Relaxed structures: Pm-3n V3Sn(110) on F-43m BN(110)

1 cell of V3Sn(110) on 4 of BN(110), with [001] along [1-10]; the film is strained by +3.6% and +3.6% in the plane and −3.8% along its normal. The learned potential PET-MAD placed the film on the substrate, for up to three pairs of terminations. DFT then relaxed up to 6 Å on each side of the interface, with the rest of the substrate held and the rest of the film rigid, and the same atoms of each slab alone.

The interface (44 B, 44 N, 8 Sn and 24 V atoms), relaxed in r2SCAN+rVV10:
120
Lattice="5.1061 0 0 0 7.2211 0 0 0 40.32" pbc="T T F"
N 1.276 2.765 6.917
N 3.829 2.765 6.917
N 1.276 6.375 6.917
N 3.829 6.375 6.917
B 2.553 3.421 7.136
B 5.106 3.421 7.136
B 2.553 7.031 7.136
B 5.106 7.031 7.136
B 1.276 1.801 8.14
B 3.829 1.801 8.14
B 1.276 5.412 8.14
B 3.829 5.412 8.14
N 0 0.923 8.158
N 2.553 0.923 8.158
N 0 4.534 8.158
N 2.553 4.534 8.158
N 1.276 2.706 9.465
N 3.829 2.706 9.465
B 0 3.607 9.481
B 2.553 3.607 9.481
N 1.276 6.317 9.465
N 3.829 6.317 9.465
B 0 7.217 9.481
B 2.553 7.217 9.481
N 0 0.903 10.733
N 2.553 0.903 10.733
B 1.276 1.805 10.733
B 3.83 1.805 10.733
N 0 4.513 10.733
N 2.553 4.513 10.733
B 1.276 5.416 10.733
B 3.83 5.416 10.733
B 0 0 12.01
B 2.553 0 12.01
N 1.276 2.708 12.01
N 3.83 2.708 12.01
B 0 3.611 12.01
B 2.553 3.611 12.01
N 1.276 6.319 12.01
N 3.83 6.319 12.01
N 0 0.903 13.286
N 2.553 0.903 13.286
B 1.276 1.805 13.286
B 3.83 1.805 13.286
N 0 4.513 13.286
N 2.553 4.513 13.286
B 1.276 5.416 13.286
B 3.83 5.416 13.286
B 0 0 14.563
B 2.553 0 14.563
N 1.276 2.708 14.563
N 3.83 2.708 14.563
B 0 3.611 14.563
B 2.553 3.611 14.563
N 1.276 6.319 14.563
N 3.83 6.319 14.563
N 0 0.903 15.839
N 2.553 0.903 15.839
B 1.276 1.805 15.839
B 3.83 1.805 15.839
N 0 4.513 15.839
N 2.553 4.513 15.839
B 1.276 5.416 15.839
B 3.83 5.416 15.839
N 1.279 2.716 17.123
N 3.824 2.709 17.124
B 2.553 3.611 17.124
B 5.102 3.606 17.122
N 1.279 6.308 17.099
N 3.831 6.317 17.112
B 0.006 7.217 17.096
B 2.551 7.214 17.099
N 0.008 0.942 18.364
N 2.543 0.901 18.382
B 1.283 1.812 18.415
B 3.825 1.793 18.405
N 2.558 4.514 18.432
N 5.091 4.51 18.411
B 1.265 5.387 18.391
B 3.822 5.404 18.398
B 0.018 7.199 19.51
N 1.241 6.331 19.578
N 3.852 6.388 19.629
B 2.504 7.112 19.553
N 1.289 2.719 19.677
N 3.836 2.66 19.707
B 0.004 3.543 19.673
B 2.567 3.52 19.655
V 3.723 0.734 21.092
V 0.076 5.681 21.099
V 1.315 3.199 21.63
V 3.873 3.39 21.665
V 2.739 5.914 22.552
V 0.283 0.313 22.658
Sn 2.695 1.442 23.429
Sn 0.207 4.93 23.557
V 0.121 2.268 24.147
V 2.756 4.123 24.143
V 1.439 6.836 25.122
V 3.959 6.784 25.109
V 2.657 2.299 26.022
V 0.093 4.037 26.048
Sn 0.106 1.378 26.751
Sn 2.661 4.989 26.753
V 2.659 0.446 27.514
V 0.109 5.92 27.511
V 1.383 3.183 28.429
V 3.936 3.181 28.429
V 0.103 0.432 29.357
V 2.657 5.939 29.36
Sn 2.656 1.388 30.073
Sn 0.105 4.978 30.068
V 0.101 2.367 30.932
V 2.659 4.001 30.938
V 1.382 6.79 31.688
V 3.934 6.79 31.689
V 2.661 2.326 32.62
V 0.098 4.047 32.614
Sn 0.106 1.36 33.459
Sn 2.655 5.007 33.464

The strained slab of Pm-3n V3Sn(110) alone (8 Sn and 24 V atoms), relaxed in r2SCAN+rVV10:
32
Lattice="5.1061 0 0 0 7.2211 0 0 0 25.6" pbc="T T F"
V 2.591 0.864 6.574
V 0.018 6.447 6.558
V 1.473 3.188 7.472
V 3.722 3.182 7.473
V 0.036 0.563 7.931
V 2.6 6.037 8.022
Sn 0.045 5.084 8.933
Sn 2.591 1.327 9.153
V 0.037 2.384 9.695
V 2.596 4.119 9.652
V 1.293 6.75 10.729
V 3.896 6.751 10.723
V 0.043 4.093 11.507
V 2.596 2.312 11.622
Sn 0.042 1.379 12.304
Sn 2.596 4.99 12.306
V 2.595 0.448 13.066
V 0.044 5.921 13.064
V 1.319 3.184 13.982
V 3.871 3.182 13.982
V 0.038 0.433 14.91
V 2.592 5.94 14.913
Sn 2.592 1.389 15.626
Sn 0.041 4.979 15.621
V 0.036 2.369 16.485
V 2.595 4.002 16.491
V 1.318 6.792 17.241
V 3.87 6.792 17.242
V 2.597 2.327 18.173
V 0.034 4.048 18.167
Sn 0.041 1.361 19.012
Sn 2.591 5.008 19.017

The interface (44 B, 44 N, 8 Sn and 24 V atoms), relaxed in r2SCAN+rVV10:
120
Lattice="5.1061 0 0 0 7.2211 0 0 0 40.32" pbc="T T F"
N 1.276 2.765 6.687
N 3.829 2.765 6.687
N 1.276 6.375 6.687
N 3.829 6.375 6.687
B 2.553 3.421 6.906
B 5.106 3.421 6.906
B 2.553 7.031 6.906
B 5.106 7.031 6.906
N 0 0.923 7.927
N 2.553 0.923 7.927
B 1.276 1.801 7.91
B 3.829 1.801 7.91
N 0 4.534 7.927
N 2.553 4.534 7.927
B 1.276 5.412 7.91
B 3.829 5.412 7.91
N 1.276 2.706 9.235
N 3.829 2.706 9.235
N 1.276 6.317 9.235
N 3.829 6.317 9.235
B 0 3.607 9.251
B 2.553 3.607 9.251
B 0 7.217 9.251
B 2.553 7.217 9.251
N 0 0.903 10.503
N 2.553 0.903 10.503
B 1.276 1.805 10.503
B 3.83 1.805 10.503
N 0 4.513 10.503
N 2.553 4.513 10.503
B 1.276 5.416 10.503
B 3.83 5.416 10.503
B 0 0 11.779
B 2.553 0 11.779
N 1.276 2.708 11.779
N 3.83 2.708 11.779
B 0 3.611 11.779
B 2.553 3.611 11.779
N 1.276 6.319 11.779
N 3.83 6.319 11.779
N 0 0.903 13.056
N 2.553 0.903 13.056
B 1.276 1.805 13.056
B 3.83 1.805 13.056
N 0 4.513 13.056
N 2.553 4.513 13.056
B 1.276 5.416 13.056
B 3.83 5.416 13.056
B 0 0 14.332
B 2.553 0 14.332
N 1.276 2.708 14.332
N 3.83 2.708 14.332
B 0 3.611 14.332
B 2.553 3.611 14.332
N 1.276 6.319 14.332
N 3.83 6.319 14.332
N 0 0.903 15.609
N 2.553 0.903 15.609
B 1.276 1.805 15.609
B 3.83 1.805 15.609
N 0 4.513 15.609
N 2.553 4.513 15.609
B 1.276 5.416 15.609
B 3.83 5.416 15.609
B 2.546 0 16.866
N 1.273 2.716 16.89
N 3.834 2.703 16.896
B 2.561 3.607 16.89
B 5.1 3.611 16.891
N 1.278 6.309 16.869
N 3.825 6.321 16.888
B 0.003 7.213 16.876
N 2.54 0.933 18.131
N 0.008 0.896 18.16
B 1.27 1.816 18.174
B 3.832 1.787 18.185
N 2.571 4.52 18.168
N 5.09 4.523 18.19
B 1.28 5.384 18.159
B 3.831 5.412 18.175
B 2.529 7.173 19.274
N 1.271 2.778 19.41
B 5.091 3.545 19.417
B 2.563 3.574 19.428
N 1.312 6.286 19.365
B 0.026 7.11 19.36
N 3.827 2.672 19.467
N 3.795 6.387 19.45
V 3.776 0.622 21.04
V 2.502 5.564 21.026
Sn 1.216 0.934 21.189
V 3.815 3.268 21.439
V 1.279 3.557 21.378
V 0.013 5.657 22.661
V 2.595 7.158 23.142
Sn 4.965 1.169 23.645
Sn 2.58 4.589 23.585
V 0.018 3.876 24.297
V 2.443 2.03 24.365
V 3.845 6.424 25.286
V 1.253 6.467 25.251
V 0.021 1.977 26.177
V 2.573 3.72 26.179
Sn 2.574 1.043 26.941
Sn 0.019 4.654 26.939
V 0.022 0.112 27.699
V 2.572 5.585 27.702
V 1.291 2.836 28.527
V 3.858 2.837 28.524
V 2.569 0.103 29.582
V 0.02 5.622 29.557
Sn 0.016 1.088 30.225
Sn 2.574 4.59 30.187
V 0.019 3.677 31.152
V 2.57 2.043 31.296
V 1.311 6.423 31.79
V 3.837 6.419 31.793
V 0.034 2.144 32.684
V 2.577 3.783 32.729
Sn 0.026 4.747 33.687

The strained slab of Pm-3n V3Sn(110) alone (8 Sn and 24 V atoms), relaxed in r2SCAN+rVV10:
32
Lattice="5.1061 0 0 0 7.2211 0 0 0 26.88" pbc="T T F"
Sn 2.089 1.216 6.714
V 4.622 0.448 7.625
V 1.866 5.722 7.642
V 3.715 2.782 8.551
V 1.066 2.945 8.609
V 0.026 5.673 9.117
V 2.516 0.125 9.223
Sn 2.539 4.742 10.105
Sn 5.039 1.016 10.188
V 2.458 2.035 10.821
V 5.072 3.757 10.821
V 1.254 6.504 11.83
V 3.8 6.464 11.864
V 0.005 2.014 12.685
V 2.557 3.757 12.687
Sn 2.558 1.08 13.449
Sn 0.004 4.691 13.447
V 0.006 0.149 14.207
V 2.556 5.623 14.21
V 1.275 2.873 15.035
V 3.843 2.875 15.033
V 2.554 0.14 16.09
V 0.004 5.659 16.065
Sn 0.001 1.125 16.733
Sn 2.558 4.628 16.695
V 0.004 3.714 17.661
V 2.554 2.081 17.804
V 1.296 6.461 18.298
V 3.822 6.457 18.301
V 0.019 2.181 19.192
V 2.562 3.82 19.237
Sn 0.011 4.785 20.195
